Relaxed structures: Fm-3m Pt(111) on Pm-3m PdCu3(111)

13 cells of Pt(111) on 4 of PdCu3(111), with [4-1-3] along [10-1]; the film is strained by +3.3% and +3.3% in the plane and −3.9% along its normal. The learned potential PET-MAD placed the film on the substrate, for up to three pairs of terminations. DFT then relaxed up to 6 Å on each side of the interface, with the rest of the substrate held and the rest of the film rigid, and the same atoms of each slab alone.

The interface (Cu72Pd24Pt78), relaxed in r2SCAN+rVV10:
174
Lattice="10.3669 0 0 -5.1834 8.978 0 0 0 38.4" pbc="T T F"
Cu -0.001 1.469 7.438
Pd 2.592 1.5 7.385
Cu 5.183 1.469 7.438
Pd 7.775 1.5 7.385
Cu -1.323 3.76 7.44
Cu 1.32 3.759 7.439
Cu 3.86 3.76 7.44
Cu 6.503 3.759 7.439
Cu -2.592 5.958 7.438
Pd 0 5.989 7.385
Cu 2.591 5.958 7.438
Pd 5.183 5.989 7.385
Cu -3.915 8.249 7.44
Cu -1.272 8.248 7.439
Cu 1.269 8.249 7.44
Cu 3.912 8.248 7.439
Cu 1.304 0.757 9.504
Cu 3.878 0.756 9.504
Cu 6.488 0.757 9.504
Cu 9.061 0.756 9.504
Pd 0 2.996 9.505
Cu 2.591 2.986 9.504
Pd 5.183 2.996 9.505
Cu 7.774 2.986 9.504
Cu -1.287 5.246 9.504
Cu 1.286 5.245 9.504
Cu 3.896 5.246 9.504
Cu 6.47 5.245 9.504
Pd -2.592 7.485 9.505
Cu -0.001 7.475 9.504
Pd 2.591 7.485 9.505
Cu 5.182 7.475 9.504
Pd 0.001 0.002 11.59
Cu 2.592 0 11.601
Pd 5.184 0.002 11.59
Cu 7.775 0 11.601
Cu -1.296 2.246 11.6
Cu 1.293 2.248 11.602
Cu 3.887 2.246 11.6
Cu 6.477 2.248 11.602
Pd -2.591 4.49 11.59
Cu 0 4.489 11.601
Pd 2.593 4.49 11.59
Cu 5.183 4.489 11.601
Cu -3.888 6.735 11.6
Cu -1.298 6.737 11.602
Cu 1.295 6.735 11.6
Cu 3.885 6.737 11.602
Cu 0.012 1.509 13.714
Pd 2.596 1.483 13.702
Cu 5.193 1.489 13.715
Pd 7.795 1.511 13.701
Cu 1.299 3.73 13.695
Cu 3.902 3.719 13.713
Cu 6.484 3.74 13.716
Cu -1.288 3.751 13.714
Cu -2.605 5.991 13.712
Pd -0.007 5.995 13.682
Cu 2.595 5.969 13.674
Pd 5.173 5.976 13.704
Cu -3.898 8.231 13.708
Cu -1.313 8.227 13.695
Cu 1.304 8.24 13.68
Cu 3.907 8.243 13.68
Cu 1.288 5.227 15.725
Cu -0.007 7.532 15.745
Pd 2.626 7.462 15.728
Cu 3.906 0.731 15.82
Cu 9.118 0.747 15.81
Cu 1.307 0.754 15.835
Cu 6.557 0.753 15.787
Cu 2.603 2.948 15.797
Pd 0.017 3.013 15.838
Pd 5.219 2.958 15.847
Cu 7.805 3.015 15.828
Cu 3.866 5.169 15.81
Cu 6.448 5.231 15.819
Cu -1.314 5.271 15.795
Pd -2.617 7.499 15.826
Cu 5.177 7.453 15.8
Cu 1.249 6.715 17.697
Pd 5.329 0.056 17.868
Cu 3.855 2.23 17.911
Cu 9.07 2.224 17.932
Pd 2.41 4.409 17.851
Pd -2.63 4.562 17.909
Cu -0.129 4.631 17.893
Cu 3.848 6.56 17.878
Cu 6.42 6.692 17.92
Cu -1.275 6.883 17.897
Cu 2.707 8.873 17.86
Pd 5.219 8.885 17.898
Cu 2.655 0.073 17.978
Cu 1.205 2.197 17.985
Cu 6.618 2.228 17.971
Cu 5.095 4.408 17.991
Pt 7.056 0.541 20.108
Pt -0.264 1.31 20.15
Pt 2.576 1.794 20.109
Pt 5.216 2.636 20.077
Pt 8.041 3.13 20.134
Pt 0.753 3.896 20.108
Pt 3.498 4.857 20.147
Pt 6.194 5.342 20.116
Pt -1.398 5.771 20.114
Pt 1.306 6.715 20.132
Pt 4.002 7.666 20.105
Pt -3.605 8.053 20.114
Pt -0.919 8.545 20.167
Pt 5.556 0.955 22.304
Pt 8.426 1.608 22.33
Pt 3.7 3.082 22.315
Pt 6.48 3.71 22.329
Pt -1.022 4.281 22.317
Pt 1.785 5.113 22.322
Pt 4.584 5.903 22.323
Pt -3.01 6.448 22.317
Pt -0.295 7.083 22.333
Pt 2.45 7.907 22.326
Pt 2.846 0.235 22.365
Pt 0.959 2.33 22.359
Pt 5.282 8.597 22.361
Pt 8.859 0.025 24.505
Pt 1.301 0.723 24.526
Pt 4.07 1.432 24.503
Pt 6.852 2.089 24.488
Pt -0.699 2.756 24.507
Pt 2.116 3.496 24.503
Pt 4.905 4.205 24.492
Pt -2.656 4.84 24.489
Pt 0.128 5.519 24.487
Pt 2.923 6.266 24.49
Pt 5.731 6.949 24.505
Pt -1.869 7.608 24.507
Pt 0.877 8.32 24.489
Pt 7.282 0.489 26.651
Pt -0.294 1.18 26.651
Pt 2.497 1.871 26.651
Pt 5.288 2.561 26.651
Pt 8.079 3.252 26.651
Pt 0.503 3.942 26.651
Pt 3.294 4.633 26.651
Pt 6.085 5.324 26.651
Pt -1.49 6.014 26.651
Pt 1.301 6.705 26.651
Pt 4.092 7.396 26.651
Pt -3.484 8.086 26.651
Pt -0.693 8.777 26.651
Pt 2.895 0.261 28.809
Pt 5.686 0.951 28.809
Pt 8.477 1.642 28.809
Pt 0.901 2.332 28.809
Pt 3.692 3.023 28.809
Pt 6.483 3.714 28.809
Pt -1.093 4.404 28.809
Pt 1.699 5.095 28.809
Pt 4.49 5.785 28.809
Pt -3.086 6.476 28.809
Pt -0.295 7.167 28.809
Pt 2.496 7.857 28.809
Pt 5.287 8.548 28.809
Pt 8.874 0.033 31.004
Pt 1.298 0.723 31.004
Pt 4.089 1.414 31.004
Pt 6.88 2.104 31.004
Pt -0.696 2.795 31.004
Pt 2.095 3.486 31.004
Pt 4.886 4.176 31.004
Pt -2.689 4.867 31.004
Pt 0.102 5.557 31.004
Pt 2.893 6.248 31.004
Pt 5.684 6.939 31.004
Pt -1.892 7.629 31.004
Pt 0.899 8.32 31.004

The strained slab of Fm-3m Pt(111) alone (Pt78), relaxed in r2SCAN+rVV10:
78
Lattice="10.3669 0 0 -5.1834 8.978 0 0 0 24" pbc="T T F"
Pt 7.317 0.486 6.591
Pt -0.26 1.177 6.59
Pt 2.53 1.868 6.59
Pt 5.322 2.559 6.591
Pt 8.115 3.249 6.59
Pt 0.538 3.939 6.59
Pt 3.328 4.63 6.59
Pt 6.119 5.32 6.59
Pt -1.456 6.01 6.591
Pt 1.335 6.701 6.59
Pt 4.125 7.392 6.59
Pt -3.451 8.082 6.591
Pt -0.659 8.773 6.591
Pt 2.918 0.262 8.788
Pt 5.71 0.953 8.787
Pt 8.501 1.643 8.788
Pt 0.925 2.334 8.788
Pt 3.717 3.024 8.788
Pt 6.508 3.715 8.788
Pt -1.068 4.406 8.789
Pt 1.723 5.096 8.789
Pt 4.514 5.787 8.788
Pt -3.062 6.478 8.788
Pt -0.271 7.168 8.788
Pt 2.519 7.859 8.788
Pt 5.31 8.55 8.788
Pt 8.891 0.028 10.934
Pt 1.316 0.718 10.934
Pt 4.107 1.409 10.933
Pt 6.898 2.099 10.934
Pt -0.678 2.79 10.934
Pt 2.114 3.481 10.934
Pt 4.905 4.171 10.934
Pt -2.671 4.862 10.934
Pt 0.12 5.553 10.934
Pt 2.911 6.243 10.934
Pt 5.702 6.934 10.934
Pt -1.874 7.625 10.934
Pt 0.917 8.315 10.933
Pt 7.293 0.488 13.082
Pt -0.283 1.179 13.082
Pt 2.508 1.87 13.082
Pt 5.299 2.56 13.082
Pt 8.09 3.251 13.082
Pt 0.514 3.941 13.082
Pt 3.306 4.632 13.082
Pt 6.097 5.322 13.082
Pt -1.479 6.013 13.082
Pt 1.312 6.704 13.082
Pt 4.103 7.394 13.082
Pt -3.473 8.085 13.082
Pt -0.682 8.776 13.082
Pt 2.906 0.259 15.24
Pt 5.697 0.95 15.24
Pt 8.488 1.641 15.24
Pt 0.912 2.331 15.24
Pt 3.703 3.022 15.24
Pt 6.494 3.712 15.24
Pt -1.081 4.403 15.24
Pt 1.71 5.094 15.24
Pt 4.501 5.784 15.24
Pt -3.075 6.475 15.24
Pt -0.284 7.165 15.24
Pt 2.507 7.856 15.24
Pt 5.298 8.547 15.24
Pt 8.885 0.031 17.435
Pt 1.309 0.722 17.435
Pt 4.1 1.413 17.435
Pt 6.891 2.103 17.435
Pt -0.685 2.794 17.435
Pt 2.106 3.484 17.435
Pt 4.897 4.175 17.435
Pt -2.678 4.866 17.435
Pt 0.113 5.556 17.435
Pt 2.904 6.247 17.435
Pt 5.695 6.938 17.435
Pt -1.881 7.628 17.435
Pt 0.91 8.319 17.435
